Relaxed point defects in TaCoSi (Pnma)

Each is one defect in a periodic cell, named by the atoms that it adds and removes. Nearby atoms may have rearranged, and its site needn't be the most stable one. Unless it was free, the lattice is the bulk crystal's, which may come from another functional.

Cu in place of one Ta atom (Co16CuSi16Ta15, net moment 1.1 μB), relaxed in r2SCAN:
48
Lattice="-6.1794 0 6.9721 -6.1794 0 -6.9721 6.1794 -7.261 0" pbc="T T T"
Si -1.652 -4.552 -6.126
Cu 0.121 -6.353 -5.826
Ta -2.989 -2.72 -4.745
Si -4.844 -0.869 -4.35
Co -0.885 -4.524 -3.94
Co -7.064 -0.922 -3.94
Co 0.908 -6.353 -3.021
Co -5.306 -2.719 -3.046
Si -1.361 -6.353 -2.67
Si -7.571 -2.709 -2.675
Si -1.391 -2.737 -2.675
Ta -3.224 -0.911 -2.255
Ta -3.208 -4.558 -2.219
Ta -9.388 -0.887 -2.219
Ta -6.295 -4.493 -1.258
Ta -0.115 -4.548 -1.247
Ta -6.294 -0.897 -1.247
Si -4.505 -6.353 -0.769
Si 1.732 -6.353 -0.809
Si -4.465 -2.702 -0.814
Co -8.399 -2.73 -0.452
Co -2.22 -2.716 -0.452
Co -2.236 -6.353 -0.445
Co 4.012 -6.353 -0.421
Co -3.975 -4.523 0.443
Co -10.154 -0.923 0.443
Co 2.241 -4.545 0.453
Co -3.938 -0.901 0.453
Si -1.717 -4.538 0.809
Si -7.896 -0.907 0.809
Si -1.652 -0.893 0.846
Ta 0.12 -6.353 1.253
Ta 0.114 -2.76 1.252
Ta -6.065 -2.686 1.252
Ta -2.968 -6.353 2.234
Ta 3.217 -6.353 2.249
Ta -2.989 -2.726 2.227
Si -4.844 -4.577 2.622
Si 1.385 -4.549 2.685
Si -4.794 -0.897 2.685
Co -0.879 -4.542 3.051
Co -7.059 -0.903 3.051
Co -5.306 -2.726 3.926
Co 0.862 -6.353 3.962
Si -1.385 -6.353 4.325
Ta -3.224 -4.534 4.717
Ta -6.295 -0.953 5.714
Si -4.465 -2.744 6.158

Cu in place of one Co atom (Co15CuSi16Ta16), relaxed in r2SCAN:
48
Lattice="-6.1794 0 6.9721 -6.1794 0 -6.9721 6.1794 -7.261 0" pbc="T T T"
Si -1.699 -4.54 -6.155
Ta 0.126 -6.353 -5.75
Ta -2.961 -2.737 -4.743
Si -4.783 -0.935 -4.347
Co -0.868 -4.541 -3.93
Co -7.047 -0.905 -3.93
Cu 0.926 -6.353 -3.032
Co -5.312 -2.708 -3.038
Si -7.562 -2.723 -2.669
Si -1.383 -2.723 -2.669
Si -1.415 -6.353 -2.647
Ta -3.214 -4.527 -2.237
Ta -9.393 -0.918 -2.237
Ta -3.208 -0.93 -2.223
Ta -6.303 -4.543 -1.255
Ta -0.131 -4.535 -1.233
Ta -6.311 -0.91 -1.233
Si -4.474 -6.353 -0.831
Si 1.728 -6.353 -0.766
Si -4.483 -2.726 -0.816
Co -2.231 -6.353 -0.434
Co 3.969 -6.353 -0.444
Co -8.398 -2.726 -0.448
Co -2.218 -2.72 -0.448
Co -3.957 -4.536 0.432
Co -10.137 -0.909 0.432
Co 2.224 -4.525 0.452
Co -3.955 -0.92 0.452
Si -1.71 -4.538 0.82
Si -7.89 -0.907 0.82
Si -1.699 -0.906 0.817
Ta -6.065 -2.714 1.247
Ta 0.114 -2.732 1.247
Ta 0.114 -6.353 1.259
Ta -2.978 -6.353 2.229
Ta 3.212 -6.353 2.237
Ta -2.961 -2.709 2.229
Si -4.783 -4.511 2.625
Si 1.382 -4.536 2.673
Si -4.798 -0.91 2.673
Co -0.874 -4.536 3.042
Co -7.053 -0.909 3.042
Co 0.862 -6.353 3.93
Co -5.312 -2.737 3.934
Si -1.401 -6.353 4.302
Ta -3.208 -4.515 4.749
Ta -6.303 -0.903 5.717
Si -4.483 -2.719 6.156

Cu in place of one Si atom (Co16CuSi15Ta16), relaxed in r2SCAN:
48
Lattice="-6.1794 0 6.9721 -6.1794 0 -6.9721 6.1794 -7.261 0" pbc="T T T"
Si -1.715 -4.535 -6.162
Ta 0.115 -6.353 -5.724
Ta -2.976 -2.717 -4.739
Si -4.791 -0.908 -4.293
Co -0.88 -4.526 -3.944
Co -7.059 -0.92 -3.944
Co 0.832 -6.353 -3.107
Co -5.32 -2.719 -3.033
Si -1.383 -6.353 -2.673
Si -7.584 -2.737 -2.671
Si -1.404 -2.709 -2.671
Ta -3.203 -4.537 -2.236
Ta -9.382 -0.909 -2.236
Ta -3.218 -0.859 -2.193
Ta -6.292 -4.533 -1.253
Ta -0.104 -4.516 -1.28
Ta -6.284 -0.929 -1.28
Si -4.468 -6.353 -0.817
Cu 1.627 -6.353 -0.838
Si -4.46 -2.729 -0.808
Co 3.985 -6.353 -0.453
Co -2.203 -6.353 -0.45
Co -8.389 -2.711 -0.445
Co -2.21 -2.735 -0.445
Co -3.95 -4.548 0.45
Co -10.129 -0.898 0.45
Co 2.211 -4.508 0.478
Co -3.968 -0.938 0.478
Si -1.688 -4.544 0.811
Si -7.868 -0.902 0.811
Si -1.715 -0.911 0.81
Ta 0.153 -6.353 1.253
Ta -6.059 -2.733 1.255
Ta 0.12 -2.712 1.255
Ta -2.967 -6.353 2.235
Ta 3.206 -6.353 2.222
Ta -2.976 -2.729 2.233
Si -4.791 -4.538 2.68
Si 1.384 -4.531 2.681
Si -4.795 -0.915 2.681
Co -0.87 -4.542 3.041
Co -7.049 -0.904 3.041
Co 0.874 -6.353 3.925
Co -5.32 -2.727 3.94
Si -1.374 -6.353 4.298
Ta -3.218 -4.587 4.779
Ta -6.292 -0.913 5.719
Si -4.46 -2.717 6.165
